Relaxed structures: amorphous Al81Sr19 oxide

A learned potential made each cell by melting and quenching, and DFT then relaxed it at 0 K.

A cell of the glass, with its volume free (Al34O59Sr8), relaxed in r2SCAN+rVV10:
101
Lattice="10.7552 0 0 0 10.7552 0 0 0 10.7552" pbc="T T T"
O 2.921 7.205 0.028
O 10.388 5.55 0.319
Al 6.892 0.958 0.359
O 4.838 1.05 0.418
Al 1.494 8.005 0.686
O 8.538 7.79 0.808
Al 3.656 2.344 0.859
Al 7.378 6.434 1.202
O 1.653 9.664 1.245
O 6.757 10.098 1.179
O 7.288 2.372 1.516
O 4.599 3.577 1.63
Sr 4.447 9.664 1.62
O 5.825 6.983 1.779
Al 8.116 9.209 1.826
O 1.595 4.343 1.924
Al 0.085 5.312 2.007
O 2.496 1.927 2.133
Sr 3.635 5.737 2.068
O 1.301 7.02 2.117
O 9.352 10.349 2.186
O 10.009 3.612 2.309
O 8.11 5.448 2.448
Al 5.815 2.628 2.478
Al 0.938 2.888 2.807
Al 1.249 10.255 2.865
Al 8.286 3.614 3.001
O 0.441 1.121 3.137
O 5.127 1.173 3.209
O 7.703 8.225 3.357
Al 9.512 0.693 3.504
Al 3.416 1.265 3.511
Al 6.085 7.482 3.455
O 6.496 3.775 3.564
O 10.289 6.178 3.571
O 2.821 10.395 3.636
Al 0.743 7.452 3.749
O 4.496 8.094 3.803
O 8.551 2.096 3.926
O 0.407 9.131 3.916
Al 8.525 6.294 4.085
O 0.902 3.485 4.596
O 6.576 6.273 4.667
O 8.621 4.545 4.788
O 3.349 2.141 4.987
O 1.971 7.171 4.995
O 9.373 0.281 5.229
Al 6.749 4.288 5.196
Al 3.519 8.196 5.265
Al 10.25 4.173 5.493
O 8.863 6.95 5.706
Al 8.465 1.781 5.763
Al 2.119 2.96 5.84
Sr 8.261 9.153 5.928
Sr 5.111 0.759 5.995
O 6.916 2.707 5.971
Sr 0.893 10.37 6.099
Al 5.719 6.685 6.282
O 3.932 6.818 6.343
O 5.927 8.569 6.315
O 5.605 4.884 6.401
O 3.233 9.545 6.351
O 9.733 2.82 6.54
O 0.329 5.46 6.469
Al 2.172 6.106 6.482
O 2.771 4.403 6.667
O 1.44 1.874 6.991
Al 9.966 6.743 6.988
O 10.679 8.323 7.19
O 7.668 1.008 7.324
Al 4.367 4.338 7.52
Al 10.682 2.012 7.843
O 4.952 2.718 7.802
Al 6.799 2.58 7.86
O 6.53 6.76 7.926
O 10.117 0.339 8.132
Al 6.171 8.499 8.101
Al 3.489 9.688 8.098
O 2.004 6.874 8.179
O 4.545 0.236 8.342
O 7.715 4.002 8.292
O 7.622 9.323 8.498
O 9.265 6.426 8.587
Al 0.943 8.281 8.583
Al 8.42 0.115 8.673
Al 7.62 5.654 8.684
O 4.519 8.365 8.802
O 1.92 9.679 8.836
O 4.078 5.283 8.957
Al 3.564 6.909 9.169
Al 4.668 1.677 9.338
O 0.025 2.711 9.424
O 6.475 1.913 9.56
Sr 1.628 4.402 9.792
O 3.171 2.536 9.963
O 0.191 8.037 10.175
O 8.543 0.692 10.323
Al 9.515 6.881 10.342
O 7.656 5.718 10.419
Sr 0.252 0.369 10.505
Sr 8.758 3.395 10.536

A cell of the glass, with its volume free (Al34O59Sr8), relaxed in r2SCAN+rVV10:
101
Lattice="11.0111 0 0 0 11.0111 0 0 0 11.0111" pbc="T T T"
O 3.839 8.771 0.042
Al 7.719 10.692 0.147
O 5.126 3.208 0.237
O 10.179 1.821 0.459
O 6.876 1.081 0.579
Al 8.162 5.979 0.598
Al 6.02 7.901 0.592
Al 10.637 10.016 0.815
O 6.651 5.103 0.852
Al 3.208 0.881 0.993
O 10.979 8.289 0.988
O 1.986 2.123 1.129
O 2.543 7.05 1.151
O 7.685 7.565 1.172
O 8.861 9.969 1.285
Al 5.887 2.185 1.441
O 2.55 10.386 1.626
Al 0.322 1.846 1.699
Sr 2.885 4.597 1.763
O 8.961 4.94 1.829
Al 3.341 8.721 1.811
Al 0.99 7.35 2.033
O 4.988 7.704 1.993
O 0.181 0.07 2.198
O 4.494 1.33 2.154
Al 7.263 4.499 2.415
Al 8.479 8.574 2.388
O 0.666 5.717 2.51
O 6.871 2.856 2.737
Al 10.345 4.698 2.91
O 0.002 3.06 2.963
O 1.888 8.496 3.105
Al 1.483 10.298 3.148
O 4.325 9.703 3.265
O 9.613 7.722 3.357
Al 5.435 8.418 3.505
O 7.1 9.014 3.506
Al 4.286 0.387 3.621
O 6.974 5.643 3.605
O 2.566 0.594 4.071
O 3.203 5.058 4.346
Sr 7.841 1.323 4.535
O 9.752 5.13 4.629
O 5.409 0.916 4.806
Sr 1.731 3.129 4.869
Al 9.534 6.938 4.901
O 5.132 7.458 4.897
O 0.735 10.129 4.875
Al 6.46 6.342 5.03
O 8.881 10.096 5.153
Al 7.505 9.071 5.28
Sr 2.513 7.431 5.473
O 7.876 7.316 5.629
Al 2.081 10.945 5.662
Al 4.093 4.77 5.832
Al 10.382 9.537 5.827
O 9.642 2.284 5.878
O 10.663 7.798 5.947
O 3.902 3.054 6.085
Al 9.727 4.056 6.072
O 5.862 5.136 6.129
Al 5.128 1.864 6.241
O 3.221 9.818 6.286
O 6.315 9.605 6.369
O 1.406 1.267 6.555
O 6.683 2.517 6.732
O 0.344 4.124 6.657
Al 10.696 1.368 6.955
O 3.376 5.719 7.103
Al 4.794 10.097 7.066
Al 6.758 4.166 7.276
O 8.497 4.674 7.259
O 10.371 10.664 7.286
O 4.662 0.804 7.558
Al 0.524 3.793 8.352
Sr 6.871 7.725 8.36
O 10.783 2.116 8.591
O 4.893 9.288 8.587
Al 2.895 5.351 8.737
O 8.996 8.644 8.661
Sr 2.535 1.402 8.765
O 2.179 3.743 8.764
O 6.088 4.445 8.859
Al 9.696 10.167 8.876
Al 8.903 4.698 9.063
O 10.618 4.921 9.237
Sr 6.23 1.928 9.345
O 2.251 6.932 9.256
O 8.548 0.339 9.638
O 8.386 3.131 9.577
Sr 10.874 7.375 9.612
Al 9.524 1.891 9.93
O 8.431 6.126 9.926
O 10.941 10.231 10.11
Al 4.727 9.93 10.154
O 5.447 6.852 10.328
O 3.691 5.229 10.387
O 4.022 0.495 10.469
Al 5.467 4.866 10.496
Al 3.447 7.072 10.567
O 6.372 9.538 10.874

A cell of the glass, with its volume free (Al34O59Sr8), relaxed in r2SCAN+rVV10:
101
Lattice="10.7233 0 0 0 10.7233 0 0 0 10.7233" pbc="T T T"
O 3.659 10.193 0.276
Al 3.361 8.399 0.354
Sr 8.91 9.982 0.375
Sr 5.816 5.673 0.481
Al 2.323 0.608 0.68
O 6.676 8.524 0.736
O 7.338 0.89 1.046
O 4.427 3.854 1.135
O 8.856 4.997 1.289
Al 10.381 3.841 1.443
O 3.238 7.312 1.712
Sr 0.646 7.012 1.929
O 6.639 3.17 2.142
O 0.914 4.551 2.329
O 2.044 0.622 2.419
O 9.412 2.736 2.362
Al 6.207 8.389 2.402
Al 8.108 3.983 2.47
O 10.26 9.455 2.506
Al 6.938 1.478 2.596
Al 4.85 3.276 2.734
O 6.291 6.668 2.74
O 4.691 9.107 3.085
O 5.243 1.328 3.166
O 3.143 3.024 3.224
O 7.499 9.299 3.241
Al 1.01 10.114 3.221
Al 3.362 7.603 3.449
Al 2.084 4.418 3.619
Al 9.144 8.728 3.643
O 1.904 8.7 3.669
O 9.658 7.116 3.896
Al 2.234 1.673 3.951
O 2.313 6.099 3.963
Al 4.64 10.576 4.044
O 5.291 4.33 4.116
O 8.155 4.549 4.059
O 7.754 1.259 4.152
Al 5.911 5.962 4.306
O 0.666 0.686 4.446
Al 7.505 10.366 4.733
Sr 9.651 2.797 4.808
O 4.566 7.076 4.77
O 1.47 3.196 4.908
Al 8.791 5.935 4.862
O 3.368 0.676 4.961
O 8.976 9.539 5.204
O 5.881 10.357 5.374
O 7.222 6.46 5.523
Sr 5.56 2.383 5.667
Sr 1.187 7.398 5.74
O 10.061 5.187 5.797
Al 0.456 0.47 6.177
O 3.218 9.012 6.274
Al 4.269 7.655 6.409
Al 2.111 3.083 6.57
O 0.334 9.549 6.622
O 3.764 3.539 6.701
O 1.843 1.319 6.898
O 9.878 1.359 6.92
Al 3.104 10.669 6.868
Al 9.307 9.323 6.986
O 5.825 8.185 7.053
O 7.41 2.643 7.232
O 7.771 10.396 7.224
O 3.549 6.334 7.313
Al 7.059 6.896 7.338
O 8.761 7.668 7.334
Al 5.978 9.965 7.271
Al 10.496 5.049 7.444
O 4.68 0.513 7.506
O 6.193 5.13 7.506
Al 4.426 4.854 7.644
Al 8.34 1.268 7.741
O 1.058 3.9 7.692
O 0.422 6.585 7.988
Al 7.387 4.062 8.246
O 8.989 4.845 8.38
O 2.621 10.279 8.631
Al 9.818 7.444 8.797
O 10.148 9.2 8.926
O 5.836 9.827 9.111
Sr 0.453 2.025 9.2
O 7.065 7.004 9.153
O 4.124 4.389 9.301
Al 4.388 0.167 9.383
Al 1.174 9.557 9.45
O 8.469 1.312 9.459
Sr 2.246 5.955 9.462
Al 6.05 8.254 9.847
O 5.31 1.73 9.952
O 7.338 3.767 10.009
O 4.463 7.524 10.051
Al 9.13 5.029 10.238
O 9.747 6.697 10.342
Al 7.072 1.96 10.397
Al 4.108 3.017 10.388
O 10.559 3.932 10.443
O 1.727 8.175 10.382
O 2.664 2.034 10.455
O 0.791 0.063 10.681

A cell of the glass, with its volume free (Al34O59Sr8), relaxed in r2SCAN+rVV10:
101
Lattice="10.8631 0 0 0 10.8631 0 0 0 10.8631" pbc="T T T"
Al 5.155 7.064 0.027
O 0.72 9.67 0.234
O 5.854 0.048 0.38
O 10.472 3.346 0.413
Al 4.346 10.099 0.405
O 6.024 5.556 0.658
O 1.453 1.174 0.878
O 8.5 1.523 1.276
Al 0.747 2.599 1.512
Al 9.256 7.691 1.581
O 5.757 7.808 1.614
Sr 2.261 8.137 1.652
O 2.056 3.746 1.774
Sr 3.844 2.029 1.861
O 8.247 9.122 1.919
O 3.514 10.264 1.884
O 8.408 6.261 2.097
Al 6.59 6.281 2.241
Sr 10.405 10.717 2.213
O 10.798 7.749 2.392
Al 6.692 8.882 2.734
Al 8.024 1.912 2.926
O 0.296 2.107 3.142
O 2.141 6.2 3.056
Al 2.624 4.543 3.237
O 4.245 4 3.427
O 6.777 4.995 3.412
O 6.299 2.145 3.502
O 8.761 3.405 3.471
O 10.461 5.13 3.646
Al 8.598 5.193 3.578
Al 0.531 6.603 3.578
O 5.68 10.04 3.573
Al 3.85 10.091 3.566
O 6.77 7.53 3.838
O 8.456 0.531 3.899
O 2.578 8.994 3.953
Al 10.456 3.381 4.108
Al 5.794 3.784 4.141
O 3.952 0.818 4.321
Al 5.76 0.74 4.473
O 0.002 10.24 4.555
O 1.821 3.907 4.68
O 0.438 7.515 5.118
Al 1.249 9.103 5.08
O 8.733 6.143 5.211
Al 9.226 10.515 5.162
Sr 1.696 1.365 5.328
Al 7.486 7.413 5.409
O 8.428 8.949 5.635
O 10.095 2.865 5.736
O 6.106 3.975 5.867
O 6.483 0.666 6.019
Al 10.196 6.624 6.204
Al 2.092 4.547 6.279
O 1.93 9.956 6.397
O 0.545 5.401 6.629
O 6.264 6.87 6.699
O 9.463 0.094 6.898
O 3.653 5.001 6.918
Al 5.453 5.207 6.881
Al 10.609 3.845 7.065
O 1.39 3.13 7.172
Sr 7.728 2.571 7.356
Al 8.91 9.149 7.434
O 9.473 7.458 7.541
O 4.738 9.597 7.536
Al 6.128 10.692 7.473
O 3.303 1.204 7.555
Al 3.081 10.324 7.62
Al 5.584 8.02 8.025
O 7.216 9.359 7.972
O 9.37 4.238 8.126
O 3.94 7.156 8.202
Al 2.295 2.312 8.439
Al 10.258 0.495 8.489
O 6.224 1.058 8.693
O 5.577 4.801 8.696
Al 3.788 5.262 8.841
O 9.993 9.635 8.887
O 1.003 1.107 8.984
O 2.324 9.602 9.042
O 2.768 3.818 9.239
Sr 8.309 6.046 9.3
O 9.107 1.383 9.425
Al 2.871 7.916 9.397
O 6.257 7.559 9.596
O 1.258 7.29 9.77
Al 0.014 8.515 9.961
Al 5.238 1.282 10.072
Al 1.755 0.1 10.345
O 3.58 0.566 10.306
O 7.743 3.733 10.264
Al 6.09 4.171 10.418
O 3.623 6.1 10.437
Sr 7.889 10.112 10.431
Sr 1.275 5.05 10.708
O 9.495 7.706 10.714
O 3.972 8.509 10.71
Al 8.965 2.576 10.753
O 5.121 2.82 10.827

A cell of the glass, with its volume free (Al34O59Sr8), relaxed in r2SCAN+rVV10:
101
Lattice="11.0786 0 0 0 11.0786 0 0 0 11.0786" pbc="T T T"
O 7.953 8.44 0.048
O 6.824 11.025 0.125
O 3.152 2.152 0.202
O 0.264 2.336 0.278
Al 7.575 1.403 0.625
Al 2.99 8.12 0.568
Sr 6.384 6.165 0.681
O 1.672 6.918 0.816
O 5.432 3.892 0.928
O 4.659 7.973 1.065
O 9.192 1.109 1.262
O 9.986 7.064 1.309
O 2.616 9.649 1.266
Al 10.306 2.532 1.63
O 9.701 4.118 1.741
O 10.817 10.131 1.995
Al 0.46 7.043 2.063
O 6.706 1.643 2.191
Al 5.583 3.015 2.404
Al 4.982 9.015 2.513
Al 1.415 9.862 2.511
O 6.679 9.404 2.638
Al 9.881 0.32 2.716
O 4.772 10.858 2.723
O 7.783 5.954 2.91
Al 9.423 5.207 3.047
Sr 8.67 8.341 2.957
Al 6.603 0.046 3.125
O 4.092 2.39 3.12
O 10.635 1.809 3.181
O 1.164 8.217 3.187
O 1.938 0.178 3.406
Al 3.568 0.734 3.52
O 10.876 6.181 3.461
O 8.584 10.739 3.619
O 5.909 3.945 3.863
O 4.385 8.303 3.918
Al 7.136 5.117 4.374
Sr 1.266 2.316 4.624
Al 0.672 7.289 4.747
Al 4.366 3.122 4.804
O 8.915 4.628 4.752
O 6.708 0.514 4.943
O 2.95 4.152 5.036
O 3.561 1.319 5.226
Al 8.095 10.475 5.292
O 2.383 7.025 5.373
Al 3.595 8.297 5.392
O 11.016 8.721 5.506
O 6.358 6.094 5.555
O 7.68 8.794 5.592
O 0.33 5.745 5.813
O 2.633 9.736 5.821
Al 2.071 5.373 5.934
Al 10.077 4.614 6.186
O 5.363 2.916 6.255
Al 6.58 7.633 6.317
Al 0.91 9.94 6.349
Al 6.094 1.349 6.415
O 11.001 3.127 6.487
O 9.262 10.922 6.469
Al 3.237 0.193 6.591
O 1.366 0.689 6.704
O 4.895 8.269 6.715
O 5.06 0.03 6.927
Sr 4.951 5.039 7.441
O 2.583 5.158 7.526
Sr 9.55 8.382 7.546
O 9.341 5.172 7.647
O 7.333 1.566 7.721
Al 0.456 1.944 7.669
O 7.281 7.162 7.869
Al 4.883 9.636 7.899
Al 8.799 0.568 7.982
O 0.603 9.513 8.007
O 3.295 10.347 8.274
Al 7.929 5.677 8.514
O 10.183 1.414 8.638
O 6.825 4.343 8.669
O 1.517 2.76 8.915
Al 2.173 4.481 9.036
O 8.478 10.255 9.029
Al 6.822 2.652 9.104
Al 1.89 9.792 9.117
O 5.684 9.406 9.373
O 5.279 2.149 9.696
O 0.869 5.411 9.71
O 3.726 4.591 9.815
Sr 9.987 3.888 9.912
O 10.603 7.944 9.921
O 2.358 8.257 9.924
O 1.558 0.095 10.135
O 8.466 5.917 10.189
Al 1.013 7.051 10.187
Al 7.21 9.693 10.151
O 7.972 2.479 10.408
Al 1.66 1.815 10.493
Sr 10.327 10.673 10.633
Al 4.381 3.269 10.716
Al 9.25 7.33 10.846
Sr 4.383 0.053 10.889

A cell of the glass, with its volume free (Al34O59Sr8), relaxed in r2SCAN+rVV10:
101
Lattice="10.9805 0 0 0 10.9805 0 0 0 10.9805" pbc="T T T"
O 5.221 10.104 0.015
Al 3.554 6.206 0.113
O 1.992 6.956 0.163
Al 2.006 0.298 0.291
O 3.233 1.507 0.299
O 9.853 6.152 0.29
O 1.106 3.263 0.54
O 6.906 5.274 0.574
Al 6.413 7.04 0.697
Al 1.234 8.421 0.658
O 3.496 4.658 0.83
O 2.574 9.619 0.825
Al 2.954 3.054 1.048
O 4.662 7.378 1.002
Al 4.223 9.095 1.093
Sr 9.126 9.314 1.182
Al 8.494 5.805 1.293
Al 5.823 0.055 1.401
O 7.537 0.176 1.415
O 5.63 1.803 1.429
Al 7.563 1.974 1.374
O 0.912 0.697 1.624
Al 0.067 2.215 1.659
O 9.305 2.321 1.678
O 7.695 7.281 1.887
Sr 0.657 5.58 2.067
O 0.413 8.105 2.097
O 4.825 10.018 2.523
O 3.429 2.674 2.708
O 9.125 4.968 2.654
O 7.205 2.869 2.954
Al 5.385 2.495 3.118
O 0.147 3.041 3.231
Al 8.997 3.307 3.19
O 9.589 9.271 3.612
Sr 2.314 0.477 3.677
Al 0.116 8.415 3.777
O 2.198 5.167 4.033
Al 3.051 3.679 4.149
O 6.864 9.118 4.218
O 5.212 0.993 4.252
Sr 8.344 6.614 4.296
Al 5.438 10.06 4.291
O 4.835 3.741 4.388
O 10.933 6.745 4.353
O 1.397 9.352 4.505
O 9.229 3.201 4.921
Al 8.425 9.469 4.866
Al 0.286 2.923 5.027
O 2.133 2.53 5.088
Al 1.191 5.9 5.281
O 4.084 9.469 5.284
Al 2.456 8.769 5.745
O 7.116 5.147 5.784
O 0.03 1.399 5.89
Al 5.584 4.311 5.862
O 8.541 10.847 5.895
Al 5.463 1.346 5.996
O 8.877 8.183 6.01
O 0.459 4.442 6.122
Al 8.071 3.644 6.17
O 2.032 7.129 6.213
O 6.464 2.744 6.292
O 6.061 10.696 6.347
Al 9.835 0.593 6.796
O 4.489 4.998 6.966
Al 4.348 10.092 7.086
O 4.229 1.002 7.212
O 2.58 9.671 7.259
Sr 1.9 1.23 7.441
Al 7.458 10.798 7.428
O 8.999 3.893 7.547
Al 9.368 8.641 7.607
Al 10.669 4.005 7.685
O 10.438 10.158 7.799
O 8.589 1.221 7.881
Sr 6.411 6.88 7.966
O 7.799 9.223 8.212
O 5.079 9.101 8.322
O 10.15 7.372 8.451
O 0.304 2.604 8.56
Al 4.124 4.683 8.639
Sr 1.737 7.574 8.605
O 2.844 3.557 9.109
O 0.234 5.04 9.103
O 6.753 0.264 9.18
O 5.634 3.998 9.241
O 8.091 5.53 9.265
O 3.967 6.257 9.394
Al 9.745 6.067 9.526
Al 6.282 9.509 9.539
Al 10.837 10.481 9.543
Al 8.261 1.205 9.609
Sr 4.856 1.748 9.598
O 1.404 0.278 9.664
Al 1.186 3.587 9.711
Al 7.13 4.302 10.044
O 9.498 0.262 10.341
O 6.808 8.036 10.333
O 0.155 9.025 10.45
O 7.634 2.604 10.562
